Relaxed structures: P4/mcc TaTe4(110) on F-43m ZnS(110)

1 cell of TaTe4(110) on 3 of ZnS(110), with [001] along [1-1-2]; the film is strained by +0.4% and −4.2% in the plane and +0.0% along its normal. The learned potential PET-MAD placed the film on the substrate, for up to three pairs of terminations. DFT then relaxed up to 6 Å on each side of the interface, with the rest of the substrate held and the rest of the film rigid, and the same atoms of each slab alone.

The interface (30 S, 6 Ta, 24 Te and 30 Zn atoms), relaxed in r2SCAN+rVV10:
90
Lattice="3.7975 5.3705 0 -7.595 5.3705 0 0 0 46.08" pbc="T T F"
S -3.799 4.121 6.719
S -0.002 4.121 6.719
S -3.799 9.491 6.719
Zn -1.902 3.067 7.284
Zn 1.896 3.067 7.284
Zn -1.902 8.438 7.284
Zn -3.796 5.366 8.659
Zn 0.002 5.366 8.659
Zn -3.796 10.737 8.659
S -1.898 1.343 8.761
S -5.695 6.714 8.761
S -1.898 6.714 8.761
S -3.796 4.047 10.618
S 0.001 4.047 10.618
S -3.796 9.418 10.618
Zn -1.898 2.696 10.667
Zn 1.9 2.696 10.667
Zn -1.898 8.066 10.667
Zn 0 0 12.538
S -1.899 1.343 12.538
Zn -3.798 5.37 12.538
Zn 0 5.37 12.538
S -5.696 6.713 12.538
S -1.899 6.713 12.538
Zn -1.899 2.685 14.436
Zn 1.899 2.685 14.436
S -3.797 4.028 14.436
S 0 4.028 14.436
Zn -1.899 8.056 14.436
S -3.798 9.398 14.436
Zn 0 0 16.335
S -1.899 1.343 16.335
Zn -3.798 5.37 16.335
Zn 0 5.37 16.335
S -5.696 6.713 16.335
S -1.899 6.713 16.335
Zn -1.899 2.685 18.234
Zn 1.899 2.685 18.234
S -3.797 4.028 18.234
S 0 4.028 18.234
Zn -1.899 8.056 18.234
S -3.798 9.398 18.234
Zn -0.017 0.03 20.076
Zn -0.005 5.394 20.097
S -5.692 6.682 20.081
S -1.907 1.375 20.153
Zn -3.78 5.334 20.201
S -1.898 6.726 20.155
Zn 1.878 2.695 21.932
S -3.795 9.324 21.891
S -0.012 4.036 22.004
Zn -1.936 2.711 22.093
Zn -1.853 8.034 22.105
S -3.793 4.086 22.188
Zn -0.085 0.147 23.503
Zn 0.025 5.727 23.518
S -5.714 6.66 23.731
S -1.87 1.422 24.009
S -1.858 6.814 24.071
Zn -3.766 5.491 24.174
Te -3.421 9.029 25.776
Te 0.868 2.023 26.239
Te -3.863 5.24 26.915
Te 2.204 5.035 27.153
Ta -6.531 5.208 28.091
Ta -4.64 7.834 28.102
Te 0.199 2.438 28.941
Te -1.872 7.93 28.851
Te -4.865 6.008 30.303
Te -4.278 9.628 30.357
Te -2.469 4.305 30.654
Te 0.875 5.961 30.667
Te 0.018 2.526 32.001
Te -1.675 7.779 31.998
Ta -2.728 2.469 32.847
Ta -0.83 5.152 32.851
Te -3.577 5.098 33.702
Te 1.919 5.212 33.699
Te -1.051 3.293 35.074
Te -6.282 6.999 35.091
Te -0.616 7.02 35.073
Te -2.976 8.688 35.089
Te 2.071 5.119 36.59
Te -3.73 5.197 36.587
Ta -6.525 5.16 37.284
Ta -4.624 7.847 37.286
Te 0.388 2.283 38.548
Te -2.042 8.031 38.537
Te -5.1 6.164 39.521
Te -4.144 9.518 39.529

The strained slab of P4/mcc TaTe4(110) alone (6 Ta and 24 Te atoms), relaxed in r2SCAN+rVV10:
30
Lattice="3.7975 5.3705 0 -7.595 5.3705 0 0 0 26.88" pbc="T T F"
Te -6.036 6.855 6.708
Te -3.226 8.895 6.709
Te 2.26 5.016 7.681
Te -3.928 5.364 7.68
Ta -6.529 5.19 8.93
Ta -4.631 7.875 8.93
Te 0.18 2.457 9.645
Te -1.848 7.921 9.643
Te -4.887 6.041 11.124
Te -4.376 9.708 11.124
Te -2.517 4.365 11.245
Te 0.845 6.008 11.245
Te 0.011 2.559 12.578
Te -1.682 7.814 12.576
Ta -2.736 2.502 13.425
Ta -0.837 5.186 13.428
Te -3.585 5.132 14.28
Te 1.912 5.246 14.276
Te -1.059 3.327 15.651
Te -6.29 7.033 15.669
Te -0.624 7.054 15.65
Te -2.983 8.722 15.666
Te -3.738 5.231 17.165
Te 2.064 5.153 17.168
Ta -6.532 5.194 17.861
Ta -4.631 7.881 17.863
Te 0.381 2.317 19.126
Te -2.05 8.065 19.115
Te -5.107 6.198 20.098
Te -4.152 9.552 20.107
